Relaxed point defects in CaSnTi2O6 (Pmc21)

Each is one defect in a periodic cell, named by the atoms that it adds and removes. Nearby atoms may have rearranged, and its site needn't be the most stable one. Unless it was free, the lattice is the bulk crystal's, which may come from another functional.

One interstitial Sn atom (Ca8O48Sn9Ti16, charge +4), loosely relaxed in r2SCAN:
81
Lattice="-7.7036 5.5159 -5.6221 -7.7036 5.5159 5.6221 7.7036 5.5159 -5.6221" pbc="T T T"
O -1.973 11.279 -9.599
Ti -1.746 9.649 -8.591
Ti 1.913 9.568 -8.578
O 0.072 10.115 -8.375
O -3.863 9.811 -8.328
O -1.527 8.223 -7.171
O 1.55 8.161 -7.129
Sn -3.865 13.658 -7.05
O -5.756 10.857 -6.764
O -1.97 10.859 -6.765
Sn -3.862 9.888 -6.048
Ca 0.075 9.685 -5.925
Ti 1.814 6.929 -5.775
Ti -5.891 7.042 -5.807
Ti -1.831 7.046 -5.804
Ti -6.016 12.297 -5.618
O -7.671 6.557 -5.48
O -0.055 6.556 -5.476
O -3.863 7.08 -5.488
O -7.803 12.048 -5.527
O 3.841 6.925 -5.419
O -3.863 12.358 -5.423
O -9.266 8.49 -4.354
O 1.539 8.491 -4.355
O -6.104 8.401 -4.289
O -1.624 8.4 -4.286
O -6.141 13.9 -4.303
O -9.263 13.985 -4.325
O -5.381 5.564 -4.101
O -2.346 5.564 -4.102
O 1.951 5.765 -3.975
O -5.755 11.23 -3.966
O -1.971 11.229 -3.967
O -9.79 11.306 -4.018
Sn 3.842 6.347 -3.399
Sn -3.862 6.938 -3.157
Ti -9.576 9.75 -3.057
Sn -3.864 12.191 -3.125
Ti -1.933 4.053 -2.955
Ti 1.725 4.134 -2.97
Ca -7.766 6.985 -3.049
Ca 0.042 6.987 -3.046
Ca -7.747 12.422 -3.042
Ti -5.889 9.641 -2.933
Ti -1.836 9.643 -2.929
O -0.094 4.6 -2.753
O -7.751 10.032 -2.672
O 0.025 10.033 -2.672
O -3.863 3.82 -2.639
O -3.864 9.682 -2.646
O 1.507 2.707 -1.55
O -1.572 2.646 -1.508
O -9.424 8.145 -1.455
O 1.696 8.142 -1.455
O -6.126 8.194 -1.524
O -1.598 8.194 -1.521
O -5.56 5.409 -1.221
O -2.167 5.409 -1.221
O -5.729 10.9 -1.171
O -2 10.9 -1.173
O -13.291 10.987 -1.206
O -9.842 10.989 -1.203
Sn -3.863 4.22 -0.413
Sn -3.865 9.862 -0.432
Ca -0.095 4.166 -0.302
Ca -7.778 9.689 -0.256
Ca 0.055 9.689 -0.255
Ti -1.836 1.413 -0.155
Ti -5.758 6.961 -0.194
Ti -1.967 6.961 -0.192
Ti -9.413 6.783 0.003
O -7.627 6.535 0.095
Sn -11.565 10.436 0.055
O -3.863 7.169 0.179
O -9.288 8.385 1.319
O -6.166 8.471 1.295
O -5.641 5.793 1.602
Sn -3.862 6.865 2.424
Ti -5.852 4.237 2.562
Ca -7.679 6.907 2.579
O -3.864 4.079 2.728

One interstitial Sn atom (Ca8O48Sn9Ti16, charge +2), loosely relaxed in r2SCAN:
81
Lattice="-7.7036 5.5159 -5.6221 -7.7036 5.5159 5.6221 7.7036 5.5159 -5.6221" pbc="T T T"
O -2.006 11.193 -9.614
Ti 1.819 9.523 -8.621
Ti -1.827 9.635 -8.611
O -3.872 9.65 -8.298
O 0.024 10.005 -8.317
O -1.584 8.105 -7.159
O 1.552 8.118 -7.136
O -5.761 10.806 -6.825
O -1.959 10.822 -6.822
Sn -3.854 10.196 -6.269
Ti -5.914 6.923 -5.888
Ca -0.032 9.613 -5.889
Ti -1.918 6.866 -5.843
Ti 1.783 6.909 -5.757
Ti -5.946 12.42 -5.787
O -3.904 7.006 -5.658
O -3.851 12.266 -5.554
O -7.699 6.437 -5.532
O -0.087 6.564 -5.465
O 3.832 6.834 -5.521
O -7.77 11.982 -5.54
O -6.26 8.312 -4.55
O -9.337 8.362 -4.385
O 1.592 8.392 -4.363
O -6.178 13.856 -4.374
O -1.807 8.442 -4.26
O -9.267 13.909 -4.329
Sn -4.026 8.507 -4.197
O -5.596 5.574 -3.979
O -2.141 5.596 -4.001
O 1.965 5.698 -4.005
O -9.851 11.17 -4.023
O -5.715 11.198 -3.98
O -1.947 11.251 -3.969
Sn 3.838 6.733 -3.288
Sn -3.85 12.193 -3.235
Ca -7.656 6.891 -3.138
Ca -0.073 6.895 -3.08
Ca -7.774 12.357 -3.108
Ti -1.829 4.007 -3.01
Ti 1.812 4.117 -3.019
Ti -9.62 9.596 -3.016
Ti 1.949 9.625 -2.993
Ti -5.918 9.742 -2.814
Ti -1.735 9.782 -2.825
O -7.796 9.963 -2.777
O -0.048 4.51 -2.722
Sn -3.853 6.153 -2.744
O 0.076 10.012 -2.747
O -3.854 3.982 -2.634
O -11.564 9.412 -2.647
O -3.744 9.977 -2.484
O 1.514 2.555 -1.668
O -9.273 8.104 -1.551
O -6.094 8.113 -1.598
O -1.574 2.601 -1.543
O -1.577 8.138 -1.514
O 1.548 8.079 -1.536
O -5.478 5.374 -1.215
O -2.224 5.386 -1.221
O -13.339 10.765 -1.223
O -9.8 10.823 -1.21
O -5.823 10.827 -1.159
O -1.898 10.801 -1.111
Sn -11.604 9.764 -0.405
Sn -3.851 4.097 -0.347
Ca -0.007 4.112 -0.283
Ca 0.061 9.634 -0.273
Ca -7.778 9.678 -0.287
Sn -3.828 9.95 -0.3
Ti -1.802 1.388 -0.156
Ti -9.468 6.931 -0.178
Ti -5.784 6.971 -0.187
Ti -1.915 6.965 -0.154
O -7.639 6.479 0.036
O -3.854 7.149 0.155
O -9.228 8.369 1.219
O -6.159 8.429 1.219
O -5.574 5.668 1.598
Sn -3.854 6.815 2.383
Ca -7.631 6.871 2.454

One interstitial Sn atom (Ca8O48Sn9Ti16, charge +3, atomic moments summing to 0.9 μB), loosely relaxed in r2SCAN:
81
Lattice="-7.7036 5.5159 -5.6221 -7.7036 5.5159 5.6221 7.7036 5.5159 -5.6221" pbc="T T T"
O -2.004 11.183 -9.625
Ti 1.797 9.521 -8.629
Ti -1.834 9.644 -8.604
O 0.028 10.036 -8.3
O -3.866 9.638 -8.248
O -1.557 8.083 -7.193
O 1.584 8.174 -7.133
O -5.757 10.802 -6.801
O -1.976 10.803 -6.802
Sn -3.866 10.229 -6.234
Ti -5.871 6.839 -5.875
Ti -1.86 6.834 -5.877
Ca -0.071 9.579 -5.852
Ti -5.989 12.434 -5.793
O -3.864 6.937 -5.742
Ti 1.812 6.946 -5.745
O -7.682 6.526 -5.509
O -0.05 6.525 -5.507
O 3.837 6.861 -5.493
O -3.866 12.284 -5.545
O -9.348 8.364 -4.356
O 1.61 8.368 -4.356
O -6.214 13.859 -4.376
O -5.995 8.386 -4.326
Sn -3.864 8.406 -4.283
O -1.734 8.391 -4.319
O -9.266 13.928 -4.338
O -5.593 5.572 -4.033
O -2.138 5.572 -4.033
O 1.975 5.668 -4.001
O -5.736 11.223 -3.979
O -1.994 11.222 -3.978
Sn 3.838 6.752 -3.267
Sn -3.865 12.207 -3.269
Ca -7.65 6.906 -3.097
Ca -0.082 6.902 -3.097
Ca -7.798 12.38 -3.124
Ti -1.825 4.005 -3.005
Ti 1.808 4.128 -2.981
Ti -9.667 9.628 -2.998
Ti 1.938 9.627 -3.002
Sn -3.866 6.124 -2.78
Ti -5.98 9.789 -2.797
Ti -1.747 9.788 -2.8
O -7.791 9.983 -2.814
O 0.06 9.991 -2.802
O -3.866 3.97 -2.691
O -0.056 4.517 -2.676
O -11.572 9.352 -2.659
O -3.864 9.683 -2.645
O 1.53 2.567 -1.573
O -1.615 2.659 -1.509
O -9.25 8.088 -1.529
O 1.518 8.087 -1.531
O -6.149 8.163 -1.518
O -1.581 8.162 -1.517
O -5.377 5.484 -1.295
O -2.353 5.484 -1.297
O -13.363 10.765 -1.241
O -9.774 10.766 -1.244
O -5.771 10.832 -1.183
O -1.965 10.831 -1.181
Sn -3.865 4.105 -0.36
Sn -11.573 9.746 -0.407
Ca -7.753 9.666 -0.264
Ca 0.023 9.667 -0.266
Sn -3.863 9.938 -0.313
Ca 0.045 4.063 -0.225
Ti -9.446 6.918 -0.169
Ti -5.79 6.997 -0.155
Ti -1.939 6.996 -0.156
Ti -1.841 1.431 -0.12
O -7.632 6.441 0.055
O -0.099 6.44 0.056
O -3.866 7.245 0.158
O -9.22 8.342 1.247
O -6.169 8.413 1.283
O -5.551 5.659 1.574
O -2.181 5.657 1.572
Sn -3.864 6.844 2.386
Ca -7.634 6.865 2.497

O in place of one Ca atom (Ca7O49Sn8Ti16, charge +2), loosely relaxed in r2SCAN:
80
Lattice="-7.7036 5.5159 -5.6221 -7.7036 5.5159 5.6221 7.7036 5.5159 -5.6221" pbc="T T T"
O -1.99 11.182 -9.667
Ti -1.842 9.588 -8.6
Ti 1.829 9.646 -8.62
O -3.839 9.52 -8.348
O -0.024 10.041 -8.262
O -1.644 8.11 -7.155
O 1.602 8.131 -7.176
O -5.487 10.93 -6.852
O -2.12 10.912 -6.795
Sn -3.847 9.733 -6.026
Ca 0 9.647 -5.911
Ti -1.904 6.915 -5.754
Ti 1.832 6.906 -5.834
Ti -5.933 12.376 -5.819
Ti -5.777 6.909 -5.748
O -7.647 6.476 -5.599
O -0.042 6.528 -5.625
Ti 5.893 6.785 -5.624
O -3.849 13.126 -5.538
O 3.792 6.89 -5.422
O -3.814 7.035 -5.388
O 1.519 8.412 -4.379
O -1.575 8.452 -4.357
O -6.176 13.98 -4.351
O -9.316 8.281 -4.316
O -5.956 8.328 -4.283
O -9.271 13.926 -4.317
O -5.557 11.285 -4.077
O -2.152 11.272 -4.059
O -1.934 5.754 -3.971
O -9.743 11.179 -4.045
O 1.828 5.626 -3.927
O -5.673 5.729 -3.913
Sn 3.776 6.701 -3.214
Sn -3.946 6.904 -3.168
Sn -3.865 12.349 -3.171
Ca -7.708 12.404 -3.16
Ti -2.03 4.213 -3.051
Ca -7.654 6.897 -3.066
Ca -0.027 6.946 -3.066
Ti -9.494 9.588 -3.115
Ti -5.831 9.667 -3.054
Ti 1.812 9.595 -3.029
Ti -1.889 9.677 -3.001
Ti 1.963 4.054 -2.93
O -3.876 3.966 -2.784
O -11.537 9.389 -2.743
O -3.856 9.578 -2.681
O -7.687 10.038 -2.729
O -0.004 10.087 -2.713
O -0.057 4.286 -2.338
O 1.851 2.432 -1.609
O 1.593 8.135 -1.596
O -1.485 2.729 -1.498
O -9.273 8.145 -1.545
O -6.087 8.143 -1.522
O -1.629 8.206 -1.544
O -2.283 5.483 -1.325
O -5.675 10.864 -1.243
O -2.067 10.94 -1.249
O -0.413 3.665 -1.066
O -5.612 5.34 -1.139
O -13.14 10.639 -0.967
O -9.919 10.678 -1.007
Sn -11.516 9.473 -0.722
Sn -3.855 4.276 -0.421
Sn -3.875 9.852 -0.444
Ca 0.024 9.587 -0.309
Ca -7.686 9.658 -0.314
Ti -9.494 6.922 -0.167
Ti -5.784 6.947 -0.155
Ti -1.911 6.904 -0.226
O -0.029 6.643 -0.016
O -7.695 6.536 0.101
O -3.874 7.07 0.222
O -6.16 8.42 1.31
O -9.268 8.511 1.275
O -5.635 5.69 1.682
Sn -3.834 6.755 2.42
Ca -7.669 6.935 2.528

O in place of one Ca atom (Ca7O49Sn8Ti16, charge +4), loosely relaxed in r2SCAN:
80
Lattice="-7.7036 5.5159 -5.6221 -7.7036 5.5159 5.6221 7.7036 5.5159 -5.6221" pbc="T T T"
O -2.138 11.249 -9.617
Ti -1.772 9.686 -8.708
Ti 1.875 9.638 -8.56
O 0.046 10.057 -8.232
O -1.53 8.125 -7.214
O 1.661 8.044 -7.115
O -5.5 10.871 -6.887
O -2.151 10.931 -6.847
Sn -3.843 9.697 -6.136
Ti -1.761 6.94 -5.882
Ti -6.277 7.092 -5.925
Ca 0.005 9.649 -5.889
Ti -5.793 12.444 -5.865
Ti 1.987 6.898 -5.705
O -3.752 6.947 -5.645
O 0.048 6.484 -5.477
O 3.826 7.088 -5.431
O -7.615 12.023 -5.432
O -3.879 12.683 -5.376
O -7.721 6.129 -5.113
O -1.613 8.433 -4.373
O -9.168 14.008 -4.427
O -5.792 8.326 -4.303
O -9.457 8.437 -4.282
O 1.637 8.509 -4.321
O -6.117 14.008 -4.333
O 2.116 5.71 -3.941
O -2.24 11.217 -3.869
O -10.114 11.533 -3.828
O -5.425 5.784 -3.717
O -2.346 5.899 -3.718
Sn -4.008 7.186 -3.663
O -5.259 11.39 -3.54
Sn -3.607 12.676 -3.298
Sn 3.896 6.874 -3.216
Ca 0.034 6.968 -3.127
Ca -7.63 12.517 -3.089
O 4.008 3.727 -2.971
Ti 1.721 4.203 -2.954
Ca -7.715 6.911 -2.962
Ti -1.793 9.637 -2.971
Ti -1.965 4.29 -2.866
O -0.097 4.544 -2.9
Ti -9.689 9.749 -2.948
Ti -5.893 9.715 -2.928
O -7.652 10.12 -2.828
O -0.013 10.092 -2.823
O -3.925 3.663 -2.74
O -3.785 8.906 -2.596
O -11.573 9.59 -2.598
O 2.214 2.424 -1.938
O -2.234 2.105 -1.826
O -6.179 8.125 -1.58
O 1.586 8.13 -1.551
O -9.28 8.213 -1.564
O -1.472 7.985 -1.539
O -9.656 10.836 -1.183
O -13.522 10.913 -1.191
O -2.205 5.268 -1.136
O -5.583 5.357 -1.061
O -2.18 10.562 -1.055
O -5.413 10.576 -0.999
O -0.071 2.402 -0.932
Sn -3.772 9.504 -0.563
Sn -3.893 4.121 -0.261
Ti -9.655 7.006 -0.259
Ca 0.037 9.534 -0.326
Sn -11.662 10.085 -0.305
Ti -5.966 6.937 -0.182
Ca -7.734 9.646 -0.228
Ti -1.656 1.502 -0.076
Ti -1.69 6.815 -0.148
O -7.779 6.546 0.098
O -3.862 7.623 0.151
O -6.148 8.492 1.218
O -9.463 8.451 1.323
O -5.463 5.884 1.656
Sn -4.062 7.249 2.278
Ca -7.833 7.034 2.482
Ti -5.77 4.234 2.68

O in place of one Ca atom (Ca7O49Sn8Ti16, charge -2), loosely relaxed in r2SCAN:
80
Lattice="-7.7036 5.5159 -5.6221 -7.7036 5.5159 5.6221 7.7036 5.5159 -5.6221" pbc="T T T"
O -2.062 11.165 -9.59
Ti -1.862 9.6 -8.571
Ti 1.85 9.602 -8.57
O -3.829 9.467 -8.258
O -0.006 10.047 -8.286
O -1.545 8.111 -7.103
O 1.536 8.112 -7.104
O -5.602 10.915 -6.931
O -2.063 10.821 -6.75
Sn -3.908 9.739 -6.06
Ca -0.005 9.638 -5.888
Ti -5.837 6.944 -5.791
Ti -5.86 12.364 -5.813
Ti -1.87 6.878 -5.749
Ti 1.862 6.881 -5.749
O -7.709 6.566 -5.564
O -7.708 12.152 -5.583
O -3.844 7.04 -5.473
O 3.834 7.051 -5.472
O -0.003 6.516 -5.378
O -3.856 12.508 -5.421
O -1.602 8.447 -4.294
O 1.592 8.442 -4.291
O -9.28 13.912 -4.293
O -6.138 13.914 -4.292
O -9.407 8.303 -4.238
O -6.008 8.304 -4.243
O 2.265 5.649 -4.048
O -5.657 5.651 -3.965
O -2.257 5.662 -4.04
O -9.703 11.188 -4.023
O -5.713 11.19 -4.021
O -2.036 11.246 -3.931
O 0.005 4.883 -3.357
Sn -3.915 6.794 -3.243
Sn 3.905 6.798 -3.245
Sn -3.885 12.267 -3.219
Ca -7.707 6.892 -3.116
Ca -7.708 12.36 -3.137
Ti -1.905 4.122 -2.961
Ti 1.896 4.117 -2.961
Ca -0.013 7.151 -3.019
Ti -9.552 9.622 -3.006
Ti -5.862 9.619 -3.008
Ti -1.899 9.673 -2.934
Ti 1.886 9.67 -2.933
O -7.707 9.966 -2.671
O -0.006 10.009 -2.671
O -3.881 3.96 -2.64
O -11.543 9.604 -2.64
O -3.876 9.605 -2.644
O -0.008 3.901 -2.27
O -1.889 2.536 -1.557
O 1.87 2.52 -1.569
O -9.279 8.113 -1.478
O -6.138 8.11 -1.482
O -1.625 8.165 -1.497
O 1.612 8.161 -1.499
O -2.114 5.405 -1.308
O -9.709 10.851 -1.164
O -5.705 10.851 -1.165
O -5.655 5.302 -1.127
O -13.37 10.815 -1.123
O -2.052 10.824 -1.128
Sn -3.795 4.21 -0.442
Sn -11.552 9.789 -0.405
Sn -3.868 9.792 -0.402
Ca -0.006 9.644 -0.257
Ti -1.875 1.43 -0.167
Ti -1.855 6.85 -0.19
Ca -7.706 9.626 -0.246
Ti -9.584 6.89 -0.144
Ti -5.828 6.885 -0.148
O -7.71 6.505 0.151
O -3.859 6.995 0.203
O -9.305 8.409 1.318
O -6.11 8.406 1.316
O -5.68 5.728 1.694
Sn -3.834 6.749 2.406
Ca -7.703 6.925 2.554

O in place of one Ca atom (Ca7O49Sn8Ti16, charge -4), relaxed in r2SCAN:
80
Lattice="-7.7036 5.5159 -5.6221 -7.7036 5.5159 5.6221 7.7036 5.5159 -5.6221" pbc="T T T"
O -1.947 11.201 -9.617
Ti -1.865 9.598 -8.566
Ti 1.85 9.6 -8.566
O -3.795 9.713 -8.31
O -0.008 10 -8.278
O -1.657 8.154 -7.129
O 1.644 8.154 -7.133
O -5.512 8.163 -7.049
O -5.73 10.907 -6.919
O -1.986 10.866 -6.766
Sn -4.018 9.625 -6.151
Ca -0.007 9.62 -5.914
Ti -5.87 12.374 -5.804
Ti -5.822 6.94 -5.738
Ti -1.903 6.875 -5.716
Ti 1.895 6.875 -5.718
O -0.004 6.65 -5.591
O -7.707 12.18 -5.496
O -3.876 12.536 -5.465
O -3.85 6.977 -5.397
O 3.839 6.995 -5.398
O -1.579 8.473 -4.32
O 1.567 8.472 -4.32
O -9.295 13.927 -4.313
O -6.126 13.931 -4.315
O -9.362 8.34 -4.239
O -6.058 8.342 -4.241
O -5.775 5.689 -3.995
O 2.118 5.748 -4.029
O -2.117 5.754 -4.021
O -9.732 11.205 -4.004
O -5.682 11.208 -4.003
O -2.067 11.223 -3.932
O 0.001 4.905 -3.614
Sn -3.838 12.35 -3.275
Sn -3.863 6.553 -3.154
Sn 3.856 6.556 -3.155
Ca -7.71 6.885 -3.092
Ca -0.006 7.072 -3.124
Ca -7.707 12.379 -3.095
Ti -9.557 9.629 -3
Ti -5.857 9.631 -3.002
Ti -1.544 4.082 -2.879
Ti 1.546 4.078 -2.881
Ti -1.912 9.639 -2.944
Ti 1.901 9.637 -2.943
O -3.924 4.203 -2.691
O -7.707 10.025 -2.657
O -0.006 10.001 -2.666
O -11.548 9.556 -2.616
O -3.869 9.551 -2.617
O -0.001 3.303 -2.069
O -9.258 8.15 -1.467
O -6.159 8.149 -1.467
O -1.597 8.153 -1.509
O 1.586 8.154 -1.509
O -2.198 2.649 -1.431
O -1.977 5.387 -1.297
O -9.745 10.862 -1.162
O -5.667 10.863 -1.165
O -5.734 5.347 -1.145
O -13.363 10.852 -1.14
O -2.061 10.852 -1.14
Sn -3.696 4.111 -0.531
Sn -11.542 9.805 -0.404
Sn -3.876 9.793 -0.405
Ca -0.006 9.66 -0.274
Ti -9.58 6.888 -0.161
Ti -5.836 6.885 -0.163
Ti -1.837 6.855 -0.181
Ca -7.708 9.667 -0.231
O -0.007 1.122 -0.066
Ti -1.897 1.425 -0.118
O -7.709 6.508 0.171
O -3.838 7.011 0.156
O -9.357 8.349 1.358
O -6.056 8.345 1.357
O -5.649 5.704 1.689
Sn -3.874 6.825 2.345
Ca -7.707 6.803 2.506

O in place of one Ti atom (Ca8O49Sn8Ti15, charge +2), loosely relaxed in r2SCAN:
80
Lattice="-7.7036 5.5159 -5.6221 -7.7036 5.5159 5.6221 7.7036 5.5159 -5.6221" pbc="T T T"
O -2.03 11.197 -9.617
Ti -1.859 9.625 -8.582
Ti 1.834 9.556 -8.47
O -3.864 9.628 -8.279
O 0.034 10.075 -8.315
O -1.493 8.162 -7.155
O 1.553 8.077 -7.067
O -1.916 10.921 -6.84
O -5.696 10.862 -6.71
Ti -5.962 7.029 -5.936
Ca 0.014 9.644 -5.891
Ti 5.669 6.76 -5.757
Ti -1.812 6.963 -5.839
Sn -3.977 9.861 -5.778
Ti -5.856 12.438 -5.71
O -7.731 6.483 -5.595
Ti 1.884 6.902 -5.644
O -3.733 12.704 -5.631
O -0.021 6.455 -5.463
O -3.828 7.247 -5.549
O 3.822 7.123 -5.38
O -7.7 11.999 -5.423
O -5.963 8.913 -5.004
O -9.329 8.378 -4.407
O -1.459 8.514 -4.337
O 1.556 8.496 -4.292
O -9.235 13.929 -4.299
O -6.168 14.072 -4.346
O -5.932 7.833 -4.067
O -5.299 11.707 -3.911
O 2.009 5.83 -3.843
O -2.29 5.894 -3.804
O -5.306 5.581 -3.722
O -2.21 11.301 -3.724
Sn -3.983 7.023 -3.544
Sn -3.621 12.732 -3.544
Sn 3.862 6.711 -3.092
Ca -7.801 6.904 -3.103
Ca 0.038 6.935 -3.059
Ti -9.532 9.661 -3.052
Ti 1.914 4.14 -2.98
Ca -7.508 12.341 -3.043
Ti -1.91 4.248 -2.898
Ti -1.746 9.602 -2.896
O -3.62 8.8 -2.763
O -7.85 10.111 -2.84
O -0.12 4.522 -2.728
O -3.883 3.473 -2.62
O -11.607 9.485 -2.595
O 0 10.165 -2.613
O 1.476 2.574 -1.79
O -9.181 8.182 -1.577
O -1.729 2.436 -1.521
O -1.396 8.089 -1.504
O 1.585 8.182 -1.481
O -5.924 8.071 -1.386
O -2.204 5.328 -1.181
O -13.29 10.92 -1.166
O -9.812 10.943 -1.211
O -5.562 5.271 -1.052
O -2.527 10.551 -1.041
Sn -4.252 9.307 -0.91
O -5.526 10.808 -0.92
Ca -7.577 9.665 -0.528
Sn -11.56 9.816 -0.405
Ca -0.19 4.163 -0.295
Ti -9.519 6.95 -0.302
Sn -3.823 4.111 -0.177
Ca 0.025 9.628 -0.21
Ti -5.852 6.797 -0.055
Ti -1.834 6.953 -0.108
O -3.777 7.555 0.062
O -7.687 6.548 0.206
O -6.05 8.601 1.2
O -9.483 8.404 1.387
O -2.296 5.69 1.478
O -5.505 5.784 1.66
Sn -3.808 6.849 2.513
Ca -7.787 6.989 2.525
Ti -5.779 4.139 2.729

O in place of one Ti atom (Ca8O49Sn8Ti15, charge +4), loosely relaxed in r2SCAN:
80
Lattice="-7.7036 5.5159 -5.6221 -7.7036 5.5159 5.6221 7.7036 5.5159 -5.6221" pbc="T T T"
O -1.938 11.158 -9.654
Ti -1.887 9.578 -8.572
Ti 1.828 9.56 -8.496
O 0.026 10.002 -8.263
O 1.632 8.046 -7.1
O -1.569 8.084 -7.144
O -1.962 10.941 -6.876
O -5.575 10.958 -6.696
Ti -5.935 6.882 -5.92
Ca 0 9.627 -5.92
Ti 5.621 6.649 -5.748
Ti 1.866 6.852 -5.661
Ti -1.89 7.021 -5.711
Ti -5.83 12.507 -5.702
O -3.75 13.252 -5.605
O -0.06 6.478 -5.476
O -3.881 7.303 -5.467
O -7.654 12.016 -5.407
O 3.82 7.012 -5.337
Sn -4.139 9.938 -5.338
O -6.019 9.357 -4.484
O -1.444 8.517 -4.345
O 1.531 8.485 -4.327
O -9.234 13.868 -4.275
O -6.175 14.063 -4.35
O -6.051 7.947 -4.216
O -4.967 11.75 -4.026
O -5.511 5.661 -3.85
O -2.124 11.308 -3.889
O 1.955 5.803 -3.842
O -2.373 6.021 -3.701
Sn -4.17 7.065 -3.465
Sn -3.381 12.843 -3.372
Ti -9.542 9.565 -3.179
Ca -7.771 6.844 -3.122
Ti 1.929 4.126 -2.986
Sn 3.852 6.549 -3.049
Ca 0.055 6.935 -3.037
Ti 1.875 9.625 -2.976
Ca -7.54 12.372 -3.012
O 3.852 4.137 -2.894
Ti -1.915 4.399 -2.922
Ti -1.734 9.621 -2.918
O -3.621 8.853 -2.81
O -3.879 3.688 -2.736
O -0.099 4.521 -2.685
O -11.558 9.44 -2.68
O -7.988 10.203 -2.71
O 0.033 10.168 -2.611
O -2.012 2.162 -1.733
O 1.534 2.619 -1.599
O -9.221 8.146 -1.638
O -5.826 7.998 -1.478
O -1.404 8.067 -1.509
O 1.627 8.195 -1.516
O -5.519 5.275 -1.094
O -2.144 5.263 -1.145
O -2.519 10.489 -1.077
O -13.15 10.706 -0.996
Sn -4.24 9.297 -0.924
O -5.568 10.749 -0.904
O -9.946 10.765 -0.799
Sn -11.517 9.594 -0.675
Ca -7.666 9.654 -0.479
Sn -3.806 4.075 -0.252
Ca -0.036 4.178 -0.31
Ti -9.481 6.916 -0.325
Ca -0.013 9.579 -0.203
O -0.025 0.896 -0.136
Ti -5.819 6.783 -0.079
Ti -1.802 6.925 -0.104
O -7.672 6.569 0.125
O -3.773 7.549 0.087
O -1.512 2.848 1.078
O -6.089 8.517 1.252
O -2.327 5.66 1.446
O -9.429 8.516 1.365
O -5.521 5.759 1.663
Sn -3.781 6.893 2.439
Ca -7.743 7.047 2.511

O in place of one Ti atom (Ca8O49Sn8Ti15, charge -2), loosely relaxed in r2SCAN:
80
Lattice="-7.7036 5.5159 -5.6221 -7.7036 5.5159 5.6221 7.7036 5.5159 -5.6221" pbc="T T T"
O -2.03 11.177 -9.61
Ti -1.906 9.543 -8.61
Ti 1.765 9.613 -8.627
O -3.873 9.567 -8.284
O -0.075 10.004 -8.263
O -1.606 8.115 -7.161
O 1.527 8.113 -7.099
O -2.128 10.847 -6.749
O -5.594 10.854 -6.728
Ti -5.837 6.892 -5.858
Ca -0.019 9.568 -5.903
Sn -3.882 9.777 -5.929
Ti 5.771 6.782 -5.796
Ti -1.885 6.891 -5.781
Ti -5.776 12.495 -5.791
Ti 1.836 6.904 -5.726
O -3.859 6.825 -5.625
O -0.033 6.562 -5.486
O -7.708 11.982 -5.528
O -3.792 12.733 -5.453
O 3.815 6.964 -5.41
Ca -7.337 9.683 -5.355
O -5.97 8.093 -4.399
O -1.585 8.473 -4.366
O -6.24 13.881 -4.372
O 1.558 8.44 -4.312
O -5.441 11.146 -4.309
O -9.301 13.882 -4.347
O -5.842 5.543 -4.065
O -1.952 5.722 -4.022
O -2.119 11.297 -3.895
O 1.988 5.743 -3.846
Sn -3.339 12.857 -3.38
Sn 3.851 6.684 -3.214
Ca -7.714 6.894 -3.204
Ca 0.014 6.941 -3.105
Sn -4.387 7.335 -3.113
Ti -9.534 9.604 -3.065
O -5.057 11.803 -3.076
Ti 1.866 4.089 -2.968
Ti -1.898 9.623 -2.951
Ca -7.541 12.308 -3.031
Ti -1.8 4.348 -2.943
Ti 1.865 9.632 -2.931
O -7.795 10.016 -2.937
O -3.927 3.716 -2.773
O -0.018 10.052 -2.697
O -0.011 4.469 -2.581
O -3.716 9.321 -2.627
O -11.58 9.606 -2.637
O -1.987 2.302 -1.769
O 1.599 2.607 -1.572
O -9.198 8.075 -1.614
O 1.55 8.111 -1.579
O -6.123 7.896 -1.531
O -1.503 8.051 -1.534
O -2.174 5.28 -1.255
O -5.641 5.222 -1.189
O -13.424 10.747 -1.177
O -9.657 10.841 -1.225
O -2.117 10.717 -1.124
O -5.751 10.818 -0.918
Ca -7.613 9.628 -0.548
Sn -4.018 9.683 -0.534
Sn -3.876 4.168 -0.431
Sn -11.529 9.958 -0.396
Ca -0.013 9.634 -0.31
Ti -9.509 6.914 -0.247
Ti -1.833 6.855 -0.183
O -0.069 1.019 -0.079
Ti -5.825 6.794 -0.146
O -7.732 6.438 0.15
O -3.884 6.968 0.122
O -1.588 2.864 1.155
O -9.366 8.393 1.318
O -6.177 8.444 1.273
O -2.134 5.646 1.512
O -5.673 5.706 1.656
Sn -3.831 6.684 2.354
Ca -7.682 6.897 2.533
